Relaxed structures from a DFT study of an ordered monolayer of the carboxylic acid C12H24O2 (R-COOH → RCOO* + H*, R = undecyl, H* on a surface anion) on bare α-Al2O3(0001)

They can include metastable forms, forms that only their symmetry keeps from distorting, and reference structures, such as a clean host or a free molecule. Many lattices were held, and may come from another functional. Learned potentials proposed many of the starting structures, and made any amorphous part.

A free molecule (12 C, 24 H and 2 O atoms), relaxed in rev-vdW-DF2:
38
pbc="F F F"
O 0.539 0 -8.05
C -0.284 0.001 -6.956
O -1.498 0.002 -7.056
C 0.507 0.001 -5.672
C -0.365 -0.002 -4.421
C 0.461 -0.001 -3.135
C -0.399 -0.003 -1.872
C 0.416 0.001 -0.579
C -0.445 0.002 0.683
C 0.368 0.001 1.977
C -0.494 0.003 3.24
C 0.319 0 4.534
C -0.542 -0.001 5.797
C 0.284 -0.002 7.083
H -0.048 0.001 -8.837
H 1.176 0.88 -5.693
H 1.18 -0.874 -5.695
H -1.032 0.877 -4.441
H -1.028 -0.883 -4.442
H 1.128 -0.884 -3.124
H 1.125 0.884 -3.123
H -1.068 0.879 -1.885
H -1.063 -0.888 -1.884
H 1.081 0.886 -0.568
H 1.084 -0.882 -0.565
H -1.112 -0.882 0.671
H -1.111 0.885 0.671
H 1.035 0.884 1.99
H 1.033 -0.884 1.99
H -1.157 0.888 3.227
H -1.162 -0.879 3.226
H 0.987 0.882 4.549
H 0.984 -0.885 4.546
H -1.206 -0.884 5.782
H -1.206 0.882 5.783
H 0.934 -0.89 7.135
H 0.934 0.887 7.136
H -0.355 -0.002 7.978

A free molecule (12 C, 24 H and 2 O atoms), relaxed in rev-vdW-DF2:
38
pbc="F F F"
O 0.665 -1.124 -7.491
C 0.295 0.076 -6.944
O 0.657 1.142 -7.413
C -0.537 -0.101 -5.703
C 0.338 0.035 -4.443
C -0.479 -0.083 -3.157
C 0.369 0.062 -1.894
C -0.444 -0.042 -0.604
C 0.403 0.087 0.662
C -0.412 -0.004 1.952
C 0.434 0.114 3.219
C -0.383 0.026 4.508
C 0.462 0.14 5.777
C -0.369 0.051 7.056
H 1.238 -0.912 -8.26
H -1.032 -1.083 -5.716
H -1.306 0.687 -5.703
H 1.122 -0.743 -4.459
H 0.854 1.01 -4.471
H -0.999 -1.059 -3.14
H -1.272 0.688 -3.157
H 1.158 -0.713 -1.891
H 0.895 1.035 -1.917
H -0.98 -1.01 -0.587
H -1.227 0.74 -0.601
H 1.179 -0.701 0.663
H 0.946 1.051 0.641
H -1.184 0.788 1.952
H -0.962 -0.965 1.969
H 0.985 1.074 3.201
H 1.204 -0.68 3.219
H -0.937 -0.932 4.524
H -1.151 0.822 4.509
H 1.228 -0.657 5.775
H 1.016 1.096 5.759
H -0.91 -0.908 7.111
H 0.258 0.134 7.957
H -1.121 0.856 7.096

A slab (8 Al, 12 C, 24 H and 14 O atoms), relaxed in rev-vdW-DF2 with the first 5 atoms held:
58
Lattice="4.4914 -1.5559 0 -0.8983 4.6676 0 0 0 42" pbc="T T F"
Al 0.001 0 1
O 2.917 -0.966 1.137
O 1.299 1.069 1.137
O 3.871 1.453 1.137
Al 0.899 2.593 2.002
Al 2.696 0.518 2.301
O -0.214 1.619 3.289
O 2.295 2.11 3.303
O 0.617 4.047 3.306
Al 4.487 -1.553 4.184
Al 0.904 2.594 4.636
O 3.127 -1.069 5.506
O 1.091 0.964 5.521
O 3.865 1.632 5.49
Al 2.665 0.512 6.445
Al -0.863 4.6 6.784
O 1.582 -0.495 7.6
O 2.494 1.961 7.641
O 4.153 -0.065 7.826
Al 1.021 2.603 8.278
H 3.595 -0.126 8.711
O 2.98 0.015 10.125
O 0.973 2.727 10.062
C 1.299 3.857 10.637
H -0.405 4.419 11.725
C 0.638 4.132 11.964
H 2.227 1.484 12.19
H 0.565 3.182 12.519
C 2.221 0.553 12.779
H 3.283 0.28 12.921
H 0.512 1.077 14.005
C 1.572 0.788 14.141
H 2.307 2.805 14.385
H 1.553 -0.159 14.715
C 2.29 1.858 14.957
H 3.352 1.566 15.079
H 0.619 2.407 16.219
C 1.678 2.107 16.334
H 3.325 -0.548 16.564
H 1.662 1.16 16.907
C 2.421 3.171 17.134
H 3.484 2.875 17.231
H 0.777 3.717 18.431
C 1.839 3.42 18.524
H 3.49 0.765 18.739
H 1.836 2.473 19.096
C 3.493 -0.183 19.311
H 0.065 1.076 19.392
H 1.871 0.371 20.633
C 2.932 0.065 20.709
H 3.688 2.073 20.935
H 2.931 -0.883 21.279
C 3.706 1.12 21.494
H 0.277 2.377 21.545
C 3.168 1.338 22.907
H 2.112 1.658 22.887
H 3.742 2.11 23.445
H 3.219 0.408 23.497

A slab (8 Al, 12 C, 24 H and 14 O atoms), relaxed in rev-vdW-DF2 with the first 5 atoms held:
58
Lattice="4.4914 -1.5559 0 -0.8983 4.6676 0 0 0 42" pbc="T T F"
Al 0.001 0 1
O 2.917 -0.966 1.137
O 1.299 1.069 1.137
O 3.871 1.453 1.137
Al 0.899 2.593 2.002
Al 2.697 0.519 2.301
O -0.213 1.62 3.29
O 2.296 2.111 3.302
O 0.617 4.048 3.305
Al 4.489 -1.552 4.183
Al 0.905 2.595 4.638
O 3.126 -1.068 5.507
O 1.094 0.964 5.52
O 3.866 1.634 5.492
Al 2.667 0.514 6.449
Al -0.862 4.602 6.782
O 1.581 -0.492 7.609
O 2.493 1.967 7.648
O 4.156 -0.058 7.811
Al 1.018 2.606 8.284
H 3.593 -0.135 8.7
O 3.023 -0.021 10.074
O 0.995 2.702 10.092
C 1.417 3.797 10.658
C 1.948 -0.61 12.099
H 3.465 1.916 12.056
H 1.788 0.478 12.172
H 2.859 -0.816 12.694
H 0.053 2.221 12.66
C -0.137 3.308 12.689
H 0.348 0.208 14.117
C -0.389 3.779 14.124
H 2.002 1.717 14.256
H 0.528 3.622 14.723
C 2.929 1.564 14.841
H 3.087 0.47 14.881
H 2.574 3.2 16.211
C 2.73 2.104 16.257
H 0.633 1.609 16.434
H 3.662 1.96 16.837
C 1.567 1.468 17.011
H 1.725 0.373 17.068
C 1.384 2.028 18.421
H 1.224 3.122 18.364
H 3.781 -0.024 18.613
H 2.32 1.89 18.995
H 0.386 0.296 19.234
C 0.227 1.391 19.185
C 0.045 1.936 20.601
H -0.118 3.031 20.559
H 2.445 -0.114 20.785
H 0.979 1.792 21.176
C 3.38 -0.27 21.354
H 2.64 3.304 21.378
C 3.212 0.252 22.779
H 3.021 1.339 22.787
H 2.37 -0.239 23.294
H 4.122 0.074 23.376

A slab (8 Al, 12 C, 24 H and 14 O atoms), relaxed in rev-vdW-DF2 with the first 5 atoms held:
58
Lattice="4.4914 -1.5559 0 -0.8983 4.6676 0 0 0 42" pbc="T T F"
Al 0.001 0 1
O 2.917 -0.966 1.137
O 1.299 1.069 1.137
O 3.871 1.453 1.137
Al 0.899 2.593 2.002
Al 2.695 0.518 2.301
O -0.217 1.625 3.303
O 2.299 2.109 3.304
O 0.612 4.043 3.289
Al 0.005 0.002 4.183
Al 0.897 2.587 4.637
O 3.074 -1.055 5.49
O 1.109 0.938 5.505
O -0.611 3.241 5.52
Al 2.705 0.546 6.451
Al 3.518 3.112 6.779
O 4.054 -0.028 7.627
O 2.382 1.992 7.622
O 1.474 -0.451 7.812
Al 0.848 2.486 8.282
H 1.646 0.064 8.706
O 0.691 2.405 10.07
O 1.806 0.457 10.184
C 1.125 1.363 10.716
H -0.064 0.457 12.171
C 0.724 1.236 12.166
H 3.879 1.361 12.24
H 1.573 0.796 12.715
C 0.203 2.491 12.849
H 0.999 3.258 12.873
H 3.412 -0.137 14.219
C -0.285 2.19 14.266
H 2.849 2.308 14.452
H 0.536 1.732 14.851
C 3.675 1.845 15.026
H -0.025 4.172 15.09
H 2.393 0.728 16.362
C 3.186 1.497 16.431
H 1.83 3.166 16.653
H -0.48 2.581 16.999
C 2.656 2.692 17.217
H 4.347 -1.206 17.291
H 1.376 1.558 18.543
C 2.17 2.326 18.619
H 0.816 3.993 18.85
H 2.996 1.848 19.18
C 1.643 3.518 19.411
H 3.336 -0.381 19.482
H 0.367 2.39 20.75
C 1.162 3.159 20.817
H 0.703 0.153 21.041
H 1.989 2.688 21.381
C 1.536 -0.31 21.602
H 2.327 0.459 21.652
H 3.865 1.693 22.997
C 0.177 4.005 23.015
H 0.69 0.222 23.548
H 1.008 3.589 23.61

A slab (8 Al and 12 O atoms), relaxed in rev-vdW-DF2 with the first 5 atoms held:
20
Lattice="4.4914 -1.5559 0 -0.8983 4.6676 0 0 0 42" pbc="T T F"
Al 0.001 0 1
O 2.917 -0.966 1.137
O 1.299 1.069 1.137
O 3.871 1.453 1.137
Al 0.899 2.593 2.002
Al 2.696 0.519 2.302
O -0.216 1.619 3.301
O 2.3 2.114 3.301
O 0.613 4.046 3.301
Al 0.001 0 4.201
Al 0.899 2.593 4.616
O 1.116 0.973 5.516
O -0.613 3.215 5.516
O 2.193 3.592 5.516
Al 2.695 0.519 6.52
Al 0 0 6.804
O 1.521 -0.409 7.687
O 4.086 -0.035 7.688
O 2.479 2 7.687
Al 0.898 2.594 7.852

A slab (24 Al, 24 C, 48 H and 40 O atoms), relaxed in rev-vdW-DF2 with the first 15 atoms held:
136
Lattice="1.7966 12.4468 0 -4.4914 1.5559 0 0 0 42" pbc="T T F"
Al -4.49 1.556 1
Al -0.897 4.668 1
Al -1.796 9.335 1
O -1.574 0.59 1.137
O -3.192 2.625 1.137
O -0.621 3.009 1.137
O -2.472 5.258 1.137
O 0.401 5.737 1.137
O -1.519 7.677 1.137
O 1.121 8.369 1.137
O -0.498 10.404 1.137
O -2.417 12.344 1.137
Al -3.592 4.149 2.002
Al 0.001 7.261 2.002
Al -0.897 11.929 2.002
Al -1.795 2.07 2.316
Al -2.694 6.739 2.292
Al 0.898 9.86 2.296
O -0.21 1.619 3.322
O -2.196 3.666 3.321
O -3.865 5.604 3.317
O -1.116 6.275 3.285
O -3.099 8.326 3.279
O -0.295 8.711 3.268
O -2.017 10.972 3.287
O 0.509 11.456 3.305
O -1.179 13.382 3.312
Al -1.808 9.349 4.143
Al -0.897 4.662 4.202
Al -2.687 13.998 4.22
Al -0.01 7.275 4.595
Al -3.58 4.13 4.665
Al -0.894 11.929 4.651
O -1.538 7.845 5.441
O -3.184 9.792 5.433
O -0.658 10.265 5.441
O -1.405 0.489 5.547
O -0.602 3.242 5.508
O -2.26 5.177 5.546
O 0.144 5.666 5.52
O -3.357 2.49 5.562
O -2.407 12.574 5.55
Al -2.793 6.773 6.308
Al -1.734 2.111 6.487
Al 0.898 9.828 6.458
Al -1.75 9.27 6.694
Al -0.862 4.67 6.888
Al 1.739 12.422 6.853
O -2.22 10.783 7.517
O -3.748 5.776 7.621
O -2.821 8.115 7.597
O -0.259 8.871 7.595
O -0.38 1.534 7.684
O -2.026 3.554 7.678
O 0.614 11.307 7.729
O -1.221 13.454 7.921
Al -3.59 4.144 8.238
O -0.966 6.207 8.16
Al 0.392 7.461 8.324
Al -0.982 11.663 8.303
H -1.845 6.492 8.501
H -2.932 1.546 8.791
O 1.161 8.151 9.868
O -3.45 4.225 10.044
O -1.611 11.216 10.001
O -2.811 2.072 10.318
C -2.735 10.713 10.387
C -2.975 3.235 10.753
H 0.751 10.8 11.186
H -0.806 8.83 11.498
C 1.113 9.825 11.573
C -2.652 3.576 12.192
H 0.778 7.039 12.169
C -0.022 9.055 12.242
H -2.714 4.669 12.305
H -2.577 11.632 12.286
H -1.61 3.268 12.393
H -0.129 1.271 12.736
H -1.207 13.294 12.72
C 0.423 7.76 12.928
H -0.485 9.721 12.995
H -1.584 6.966 13.119
C -3.608 2.876 13.181
C -3.172 1.476 13.614
H -0.081 5.052 13.604
H -3.203 9.526 13.585
C -0.691 7.122 13.757
H 1.129 11.604 14.01
H -2.197 1.546 14.132
H -3.701 3.506 14.084
H -1.739 11.223 14.308
C -0.291 5.794 14.4
H -1.006 7.831 14.549
C -2.401 13.278 14.547
H -2.324 5.178 14.814
H 0.66 5.923 14.954
H -0.865 3.155 15.11
C -1.974 11.93 15.129
C -1.356 5.245 15.348
H -4.409 1.526 15.384
H 0.504 9.66 15.474
H -1.03 12.053 15.693
H -2.476 9.241 15.811
C -1.006 3.879 15.937
C -3.04 11.319 16.039
H -1.516 5.969 16.171
H -3.039 3.291 16.386
H -0.028 3.941 16.454
H -1.57 1.251 16.632
C -2.657 9.963 16.632
C -2.061 3.339 16.902
H 1.235 10.47 16.865
H -0.195 7.77 17.029
H -1.698 10.052 17.176
H -3.185 7.322 17.345
C -1.722 1.961 17.469
C 0.767 7.848 17.573
H -2.194 4.054 17.738
H -3.76 1.362 17.866
H -0.756 2.008 18.006
C -3.365 8.043 18.167
H -0.504 11.749 18.151
C -2.797 1.41 18.407
H 0.593 8.572 18.394
H -0.909 5.871 18.549
H -2.407 8.122 18.717
H 0.549 3.82 18.848
C -0.655 12.476 18.966
C 0.049 5.927 19.098
H -2.951 2.123 19.24
H -1.455 12.086 19.617
H 0.276 12.508 19.557
C 0.4 4.55 19.661
H -0.118 6.639 19.928
H -3.159 6.142 20.249
H -0.397 4.163 20.316

A slab (24 Al, 24 C, 48 H and 40 O atoms), relaxed in rev-vdW-DF2 with the first 15 atoms held:
136
Lattice="2.6948 7.7793 0 -5.3896 6.2234 0 0 0 42" pbc="T T F"
Al -0.897 4.668 1
Al -5.389 6.224 1
Al -1.796 9.335 1
O -0.621 3.009 1.137
O -2.472 5.258 1.137
O 0.401 5.737 1.137
O -4.091 7.293 1.137
O -1.519 7.677 1.137
O 1.121 8.369 1.137
O -3.37 9.925 1.137
O -0.498 10.404 1.137
O -2.417 12.344 1.137
Al 0.899 2.594 2.002
Al -3.592 4.149 2.002
Al 0.001 7.261 2.002
Al 1.793 5.185 2.302
Al -2.692 6.745 2.303
Al 0.899 9.851 2.302
O -0.22 1.625 3.288
O -2.193 3.683 3.301
O 0.621 4.043 3.281
O -3.892 5.597 3.301
O -1.125 6.276 3.32
O 1.416 6.772 3.325
O -3.093 8.326 3.294
O -0.289 8.72 3.308
O -2.008 10.956 3.3
Al -0.002 0.036 4.202
Al -0.861 4.647 4.213
Al -1.817 9.326 4.204
Al -0.9 11.929 4.531
Al -0.004 7.243 4.659
Al -4.49 8.81 4.656
O -0.633 3.223 5.47
O 0.188 5.605 5.508
O -4.288 7.156 5.501
O -1.515 7.911 5.51
O 1.301 8.259 5.493
O -3.195 9.823 5.479
O -2.407 5.126 5.607
O -0.68 10.358 5.562
O -2.317 12.498 5.652
Al -1.744 2.085 6.502
Al -2.683 6.796 6.52
Al 1.732 5.136 6.611
Al 2.611 7.801 6.828
Al -1.885 9.299 6.815
Al -0.899 4.66 6.871
Al -0.941 11.882 7.169
O -2.071 3.529 7.629
O 1.5 6.667 7.646
O -3.012 8.209 7.644
O -0.412 1.54 7.672
O 0.591 4.193 7.715
O -3.902 5.779 7.75
O -1.309 6.218 7.673
O -0.311 8.864 7.716
O -2.212 10.828 7.674
Al 0.857 2.575 8.3
Al -0.01 7.158 8.336
H -3.767 6.079 8.749
H -0.296 9.4 8.674
O -0.203 9.704 10.019
O 0.158 7.479 10.11
O -4.394 8.616 10.074
O -3.553 6.517 10.185
C 0.184 8.68 10.636
C -3.76 7.648 10.682
H -2.425 9.909 11.582
H -1.092 2.978 11.665
C 0.72 8.833 12.04
H 1.291 3.749 12.111
C -3.274 7.983 12.08
H 1.664 8.259 12.101
H -2.332 7.432 12.244
H -0.06 10.828 12.212
C -3.13 9.488 12.322
C -1.796 2.532 12.389
H 0.021 8.324 12.731
H -4.003 7.544 12.791
H -1.952 11.823 13.162
H -0.57 4.79 13.262
H 1.756 5.58 13.697
C -2.681 9.866 13.732
C -1.326 2.841 13.808
H -2.251 4.79 13.794
C -2.632 11.385 13.918
H -0.336 2.386 14.005
C -1.255 4.357 14.016
H -1.687 9.431 13.954
H -2.021 2.396 14.548
H -3.376 9.428 14.476
H -4.203 6.017 14.737
H -0.132 6.763 14.817
H 2.188 7.523 15.243
H -1.826 6.712 15.319
C -2.199 11.83 15.314
C -0.82 4.8 15.41
H -1.19 11.43 15.537
C -2.195 13.349 15.483
H 0.188 4.402 15.635
C -0.819 6.321 15.567
H -2.876 11.383 16.068
H -1.498 4.358 16.166
H -3.816 8.001 16.273
H 0.243 8.761 16.321
H -0.119 1.719 16.774
H -1.453 8.705 16.81
C -4.485 6.039 16.881
C -0.422 6.809 16.96
C -4.5 7.561 17.026
H -3.474 5.655 17.121
C -0.444 8.333 17.077
H 0.589 6.432 17.211
H -2.471 13.369 17.632
H -1.106 6.369 17.713
H -2.065 3.004 17.758
H -3.406 9.994 17.758
H -1.066 10.767 18.245
H 0.291 3.751 18.257
C -4.102 8.061 18.414
C -0.058 8.865 18.457
C -4.097 9.587 18.52
C -0.064 10.393 18.526
H -3.098 7.672 18.672
H 0.947 8.489 18.729
H -4.794 7.64 19.171
H -0.752 8.457 19.219
C -2.367 3.167 19.894
H -2.355 4.269 19.897
H 1.717 4.979 19.932
C -3.694 10.101 19.901
H -1.363 2.82 20.188
H -2.692 9.739 20.181
H 0.991 3.535 20.675
H -0.378 10.618 20.674

A slab (24 Al and 36 O atoms), relaxed in rev-vdW-DF2 with the first 15 atoms held:
60
Lattice="2.6948 7.7793 0 -5.3896 6.2234 0 0 0 42" pbc="T T F"
Al -0.897 4.668 1
Al -5.389 6.224 1
Al -1.796 9.335 1
O -0.621 3.009 1.137
O -2.472 5.258 1.137
O 0.401 5.737 1.137
O -4.091 7.293 1.137
O -1.519 7.677 1.137
O 1.121 8.369 1.137
O -3.37 9.925 1.137
O -0.498 10.404 1.137
O -2.417 12.344 1.137
Al 0.899 2.594 2.002
Al -3.592 4.149 2.002
Al 0.001 7.261 2.002
Al -1.796 2.075 2.302
Al 1.797 5.187 2.302
Al -2.694 6.742 2.302
O -0.216 1.619 3.301
O -2.191 3.67 3.301
O 0.613 4.046 3.301
O -3.878 5.602 3.301
O -1.115 6.287 3.301
O 1.402 6.782 3.301
O -3.089 8.338 3.301
O -0.285 8.714 3.301
O -2.013 10.955 3.301
Al 0.001 0 4.202
Al -0.897 4.668 4.202
Al -1.796 9.335 4.202
Al 0.899 2.593 4.616
Al -3.592 4.149 4.616
Al 0.001 7.261 4.616
O -0.613 3.215 5.517
O -2.298 5.148 5.517
O 0.219 5.641 5.517
O -4.273 7.197 5.517
O -1.511 7.883 5.517
O 1.295 8.26 5.517
O -3.196 9.816 5.517
O -0.68 10.308 5.517
O -2.409 12.55 5.517
Al -1.796 2.075 6.521
Al 1.797 5.187 6.521
Al -2.694 6.742 6.521
Al 0.001 0 6.805
Al -0.898 4.668 6.805
Al -1.796 9.335 6.805
O -0.405 1.521 7.689
O -2.012 3.556 7.689
O 0.623 4.259 7.689
O -3.869 5.815 7.689
O -1.303 6.189 7.689
O 1.581 6.668 7.689
O -2.91 8.224 7.689
O -0.276 8.926 7.689
O -2.201 10.856 7.689
Al 0.899 2.593 7.853
Al -3.592 4.149 7.853
Al 0.001 7.261 7.853

A slab (24 Al, 24 C, 48 H and 40 O atoms), relaxed in rev-vdW-DF2 with the first 15 atoms held:
136
Lattice="2.6948 7.7793 0 -5.3896 6.2234 0 0 0 42" pbc="T T F"
Al -0.897 4.668 1
Al -5.389 6.224 1
Al -1.796 9.335 1
O -0.621 3.009 1.137
O -2.472 5.258 1.137
O 0.401 5.737 1.137
O -4.091 7.293 1.137
O -1.519 7.677 1.137
O 1.121 8.369 1.137
O -3.37 9.925 1.137
O -0.498 10.404 1.137
O -2.417 12.344 1.137
Al 0.899 2.594 2.002
Al -3.592 4.149 2.002
Al 0.001 7.261 2.002
Al -1.796 2.075 2.303
Al 1.792 5.184 2.3
Al -2.69 6.746 2.303
O -0.223 1.627 3.29
O -2.192 3.686 3.305
O 0.62 4.046 3.286
O -3.889 5.598 3.298
O -1.124 6.273 3.325
O 1.411 6.774 3.315
O -3.096 8.33 3.284
O -0.284 8.728 3.313
O -2.007 10.956 3.301
Al -0.005 0.031 4.188
Al -0.862 4.644 4.228
Al -1.822 9.321 4.209
Al -3.595 4.157 4.527
Al 0.889 2.584 4.655
Al -0.003 7.263 4.662
O -0.627 3.232 5.495
O 0.203 5.624 5.519
O -4.268 7.159 5.486
O -1.522 7.919 5.477
O 1.322 8.24 5.506
O -3.184 9.818 5.464
O -2.412 5.13 5.629
O -0.676 10.411 5.59
O -2.355 12.52 5.615
Al 1.753 5.094 6.49
Al -2.653 6.819 6.517
Al -1.756 2.074 6.6
Al -0.038 0.06 6.773
Al -0.864 4.688 6.911
Al -1.811 9.321 6.867
Al -0.872 11.883 7.151
O -2.981 8.23 7.635
O -0.256 8.879 7.625
O -0.357 1.54 7.664
O -2.019 3.567 7.69
O 0.651 4.219 7.708
O -3.91 5.775 7.731
O -1.282 6.251 7.68
O 1.493 6.687 7.725
O -2.22 10.905 7.65
Al 0.892 2.589 8.286
H 1.943 6.287 8.505
Al -0.201 7.37 8.49
H -3.839 6.071 8.76
O 0.782 7.207 10.125
O -4.452 8.568 10.053
O -3.833 6.39 10.177
O -1.225 8.041 10.157
C -4.037 7.515 10.694
C -0.15 7.816 10.795
H -1.557 2.319 11.549
H -2.877 9.64 11.844
H -0.59 10.323 11.843
H 0.799 3.521 12.201
C -3.815 7.738 12.176
C 0.098 8.292 12.193
C 0.314 9.821 12.232
H -2.935 7.144 12.475
C -3.663 9.225 12.499
H 0.981 7.767 12.593
H -4.678 7.298 12.715
H -0.776 8.035 12.816
H -1.25 4.444 13.08
H -2.576 11.513 13.397
H -2.969 4.489 13.489
C -2.076 2.523 13.653
C -2 4.045 13.791
H 1.107 5.287 13.849
C -3.345 9.572 13.949
H -1.123 2.075 13.998
C -3.296 11.091 14.126
H -2.378 9.126 14.253
H -0.16 9.919 14.342
H -4.108 9.141 14.627
H -0.973 6.478 14.674
H -2.298 13.542 14.907
C -1.645 4.493 15.211
H -2.672 6.397 15.161
C -1.663 6.009 15.404
H 1.397 7.217 15.399
H -0.645 4.1 15.48
C -2.924 11.567 15.527
C -2.974 13.088 15.659
H -1.911 11.204 15.787
H -2.353 4.031 15.928
H -0.686 8.461 16.255
H -3.61 11.114 16.268
H -4.745 7.807 16.379
C -1.276 6.458 16.816
H -2.37 8.324 16.771
H -1.04 1.442 16.89
H -0.254 6.102 17.048
C -1.345 7.974 17.002
C -2.604 13.609 17.047
C -0.009 1.128 17.148
H -4.27 5.507 17.302
H -1.942 5.967 17.554
H 0.895 3.652 17.794
H 2.125 6.919 17.805
H -0.367 10.44 17.792
H -0.784 3.515 18.317
H -2.05 10.314 18.307
C -0.954 8.453 18.4
C 0.362 1.693 18.518
C -1.026 9.974 18.55
C 0.248 3.217 18.579
H 0.072 8.109 18.636
H -3.993 7.614 18.773
H -1.614 7.978 19.152
H -0.286 1.241 19.294
C 0.625 3.807 19.936
H 0.551 4.907 19.933
C -0.635 10.471 19.941
H -0.688 11.57 20.007
H -3.731 9.765 20.211
H 0.393 10.167 20.197
H -0.038 3.43 20.732
H -1.304 10.057 20.713

A slab (16 Al, 12 C, 24 H and 26 O atoms), relaxed in rev-vdW-DF2 with the first 10 atoms held:
78
Lattice="2.6948 7.7793 0 -4.4914 1.5559 0 0 0 42" pbc="T T F"
Al -4.49 1.556 1
Al -0.897 4.668 1
O -1.574 0.59 1.137
O -3.192 2.625 1.137
O -0.621 3.009 1.137
O -2.472 5.258 1.137
O 0.401 5.737 1.137
O -1.519 7.677 1.137
Al -3.592 4.149 2.002
Al 0.001 7.261 2.002
Al -1.799 2.067 2.304
Al -2.691 6.749 2.301
O -0.203 1.621 3.302
O -2.162 3.662 3.325
O 0.618 4.03 3.297
O -1.125 6.282 3.302
O 1.387 6.782 3.288
O -0.295 8.731 3.304
Al -0.867 4.682 4.21
Al 2.667 7.773 4.222
Al -3.578 4.13 4.554
Al -0.004 7.269 4.656
O -1.398 0.492 5.486
O -2.334 5.121 5.542
O 0.2 5.596 5.485
O -1.537 7.904 5.471
O -3.371 2.588 5.589
O -0.497 3.167 5.639
Al -2.676 6.792 6.489
Al -1.835 1.991 6.632
Al -0.93 4.699 6.843
Al 2.635 7.714 6.871
Al 0.848 2.507 7.268
O -2.045 3.554 7.649
O -1.311 6.23 7.632
O 1.458 6.631 7.619
O -3.024 1.062 7.689
O -0.439 1.469 7.714
O 0.619 4.213 7.732
Al -0.043 7.238 8.292
H 0.782 4.561 8.764
O 1.045 4.935 10.066
O 0.18 7.032 10.059
C 0.887 6.07 10.587
H -1.28 8.97 10.851
H -0.746 0.725 11.448
C 2.535 7.604 11.701
C 1.58 6.406 11.876
H -2.146 2.589 11.996
H -2.36 7.071 12.214
H -3.361 3.708 12.62
H 0.816 6.652 12.635
C -2.824 2.768 12.852
C -3.825 1.617 12.963
H -0.578 8.467 13.211
H -0.289 3.916 13.252
H -0.01 0.246 13.819
H -1.511 5.031 13.879
C -2.009 2.939 14.135
C -0.989 4.077 14.095
H -1.481 1.99 14.356
H 1.534 5.177 14.55
H -2.7 3.102 14.986
H 0.306 6.299 15.148
C -0.201 4.213 15.4
C 0.823 5.347 15.38
H 0.314 3.257 15.615
H -1.193 8.058 15.775
H -0.909 4.372 16.237
H 2.07 7.602 16.407
C -1.879 8.218 16.627
C 1.61 5.509 16.68
H -2.344 6.122 16.904
H 0.909 5.666 17.522
H -3.039 1.428 17.831
C -1.069 8.381 17.912
H -0.505 7.462 18.143
H -1.726 8.593 18.771

A slab (16 Al, 12 C, 24 H and 26 O atoms), relaxed in rev-vdW-DF2 with the first 10 atoms held:
78
Lattice="2.6948 7.7793 0 -4.4914 1.5559 0 0 0 42" pbc="T T F"
Al -4.49 1.556 1
Al -0.897 4.668 1
O -1.574 0.59 1.137
O -3.192 2.625 1.137
O -0.621 3.009 1.137
O -2.472 5.258 1.137
O 0.401 5.737 1.137
O -1.519 7.677 1.137
Al -3.592 4.149 2.002
Al 0.001 7.261 2.002
Al -1.798 2.069 2.3
Al -2.692 6.747 2.304
O -0.201 1.618 3.292
O -2.166 3.667 3.32
O 0.622 4.035 3.293
O -1.132 6.288 3.315
O 1.391 6.78 3.294
O -0.297 8.725 3.304
Al -0.864 4.677 4.227
Al 2.67 7.771 4.203
Al -3.57 4.141 4.548
Al -0.021 7.263 4.669
O -1.406 0.522 5.464
O -0.54 3.182 5.545
O 0.19 5.617 5.479
O -1.524 7.929 5.538
O -3.365 2.563 5.566
O -2.346 5.111 5.583
Al -1.763 2.066 6.481
Al 1.772 5.256 6.6
Al 2.6 7.746 6.825
Al -0.894 4.743 6.876
Al 0.894 2.62 7.294
O 1.392 6.743 7.594
O -0.392 1.524 7.656
O -2.034 3.53 7.65
O 0.62 4.268 7.691
O -1.291 6.264 7.682
O -2.968 1.109 7.799
H -2.922 1.767 8.533
Al -0.054 7.125 8.606
O -1.412 7.855 9.832
H -2.1 5.32 9.916
O 0.85 6.474 10.097
H -0.117 3.841 10.152
C 1.951 5.802 10.158
C -2.589 5.948 10.685
H -3.38 3.308 10.865
C 0.531 3.836 11.046
H -1.35 1.678 11.163
C 0.637 2.42 11.612
H -1.904 5.914 11.555
H 0.047 4.494 11.789
C -0.701 1.826 12.049
H -1.815 9.115 12.143
H 0.167 7.521 12.409
H -3.165 3.987 12.48
H -1.229 2.552 12.698
C -0.543 0.502 12.795
C 0.834 7.676 13.278
H 1.573 5.647 13.352
H -0.95 5.568 13.621
H 0.127 0.66 13.664
H 0.318 8.394 13.944
C 1.031 6.35 14.013
H 0.486 3.666 14.446
C -0.267 5.693 14.485
H -2.006 3.514 14.744
H 1.696 6.509 14.886
C -0.047 4.335 15.15
H -0.792 6.371 15.185
H -0.563 1.612 15.614
C -1.335 3.654 15.613
H 0.632 4.459 16.017
C -1.088 2.306 16.291
H -1.876 4.325 16.305
H -2.031 1.825 16.597
H -0.463 2.426 17.191
